Relaxed surfaces of FeIrRu (P3m1)

Miller indices refer to the conventional cell with roughly a = 2.7 Å, c = 6.4 Å. A slab's termination, or an adsorbate's site, needn't be the most stable one. Unless it was free, the lattice is the bulk crystal's, which may come from another functional.

A (0001) slab (8 Fe, 8 Ir and 8 Ru atoms), relaxed in r2SCAN with the first 8 atoms held:
24
Lattice="4.6824 0 0 0 5.4054 0 0 0 24.8996" pbc="T T F"
Ru 3.163 0.006 11.338
Ru 0.822 1.346 11.338
Ru 3.163 2.708 11.338
Ru 0.822 4.048 11.338
Ir 1.585 0.003 13.562
Ir 3.926 1.349 13.562
Ir 1.585 2.705 13.562
Ir 3.926 4.052 13.562
Ir 1.549 0.014 7.283
Ir 3.89 1.338 7.283
Ir 1.549 2.717 7.283
Ir 3.89 4.04 7.283
Fe 2.347 1.385 9.293
Fe 0.006 2.669 9.293
Fe 2.347 4.087 9.293
Fe 0.006 5.372 9.293
Fe 2.379 1.38 15.676
Fe 0.038 2.674 15.676
Fe 2.379 4.082 15.676
Fe 0.038 5.377 15.676
Ru 3.21 0.022 17.618
Ru 0.869 1.33 17.618
Ru 3.21 2.724 17.618
Ru 0.869 4.032 17.618

A (01-11) slab (20 Fe, 20 Ir and 20 Ru atoms), relaxed in r2SCAN with the first 12 atoms held:
60
Lattice="5.4054 0 0 0 13.5825 0 0 0 23.2518" pbc="T T F"
Ir 0.003 0.254 11.589
Ir 2.705 0.254 11.589
Fe 1.387 2.507 11.608
Fe 4.089 2.507 11.608
Ir 1.349 7.046 11.589
Ir 4.052 7.046 11.589
Fe 2.667 9.298 11.608
Fe 5.37 9.298 11.608
Ru 0.006 4.695 11.662
Ru 2.708 4.695 11.662
Ru 1.346 11.487 11.662
Ru 4.048 11.487 11.662
Fe 1.362 0.843 7.183
Fe 4.065 0.843 7.183
Fe 2.692 7.634 7.183
Fe 5.395 7.634 7.183
Ru 0.008 3.083 7.345
Ru 2.711 3.083 7.345
Ir 1.356 5.372 7.283
Ir 4.059 5.372 7.283
Ru 1.343 9.874 7.345
Ru 4.046 9.874 7.345
Ir 2.698 12.164 7.283
Ir 5.401 12.164 7.283
Fe 2.682 1.656 9.407
Fe 5.384 1.656 9.407
Ir 0.006 6.23 9.401
Ir 2.708 6.23 9.401
Fe 1.372 8.447 9.407
Fe 4.075 8.447 9.407
Ir 1.346 13.021 9.401
Ir 4.048 13.021 9.401
Ru 1.35 3.826 9.454
Ru 4.053 3.826 9.454
Ru 0.001 10.618 9.454
Ru 2.704 10.618 9.454
Ir 1.346 1.11 13.78
Ir 4.049 1.11 13.78
Fe 2.676 3.356 13.796
Fe 5.378 3.356 13.796
Ir 0.005 7.901 13.78
Ir 2.708 7.901 13.78
Fe 1.378 10.147 13.796
Fe 4.081 10.147 13.796
Ru 1.343 5.512 13.886
Ru 4.046 5.512 13.886
Ru 0.008 12.303 13.886
Ru 2.711 12.303 13.886
Ir 0.011 1.925 15.909
Ir 2.714 1.925 15.909
Ru 0.004 6.404 15.942
Ru 2.707 6.404 15.942
Ir 1.341 8.716 15.909
Ir 4.043 8.716 15.909
Ru 1.347 13.195 15.942
Ru 4.05 13.195 15.942
Fe 1.372 4.159 16.061
Fe 4.074 4.159 16.061
Fe 2.683 10.95 16.061
Fe 5.385 10.95 16.061
